Relaxed structures: MgTe/CdTe on MgTe(001)

Each layer is strained to the substrate's lattice, and an alloy is one quasirandom cell.

A superlattice of the two layers (Cd6Mg6Te12), relaxed in r2SCAN:
24
Lattice="4.5622 0 0 0 4.5622 0 0 0 39.2457" pbc="T T T"
Mg 0 0 0.827
Te 2.281 0 2.434
Mg 2.281 2.281 4.041
Te 0 2.281 5.649
Mg 0 0 7.256
Te 2.281 0 8.863
Mg 2.281 2.281 10.47
Te 0 2.281 12.077
Mg 0 0 13.683
Te 2.281 0 15.289
Mg 2.281 2.281 16.894
Te 0 2.281 18.486
Cd 0 0 20.161
Te 2.281 0 21.826
Cd 2.281 2.281 23.489
Te 0 2.281 25.153
Cd 0 0 26.817
Te 2.281 0 28.481
Cd 2.281 2.281 30.145
Te 0 2.281 31.809
Cd 0 0 33.474
Te 2.281 0 35.139
Cd 2.281 2.281 36.805
Te 0 2.281 38.479
